Relaxed crystal structures

Rb4K2O (I4/mmm), relaxed in r2SCAN:
{"group": "I4/mmm", "cell": {"a": 5.739, "c": 26.038}, "sites": [["Rb", "4c", 0, 0.5, 0], ["Rb", "4e", 0, 0, 0.1027], ["K", "4e", 0, 0, 0.2974], ["O", "2a", 0, 0, 0]]}

Cs2Rb2K2O (I41/acd), relaxed in r2SCAN:
{"group": "I4_1/acd", "origin": 2, "cell": {"a": 8.497, "c": 50.886}, "sites": [["Rb", "16d", 0, 0.25, 0.0256], ["O", "8a", 0, 0.25, 0.375], ["K", "16d", 0, 0.25, 0.3253], ["Cs", "16f", 0.2188, 0.4688, 0.125]]}

Cs2Rb4O (I41/acd), relaxed in r2SCAN:
{"group": "I4_1/acd", "origin": 2, "cell": {"a": 8.469, "c": 53.737}, "sites": [["Rb", "16d", 0, 0.25, 0.0257], ["O", "8a", 0, 0.25, 0.375], ["Rb", "16d", 0, 0.25, 0.3253], ["Cs", "16f", 0.2172, 0.4672, 0.125]]}

Cs2Rb4O (I41/acd), relaxed in PBEsol:
{"group": "I4_1/acd", "origin": 2, "cell": {"a": 8.36, "c": 51.141}, "sites": [["Rb", "16d", 0, 0.25, 0.0255], ["O", "8a", 0, 0.25, 0.375], ["Rb", "16d", 0, 0.25, 0.3233], ["Cs", "16f", 0.2114, 0.4614, 0.125]]}
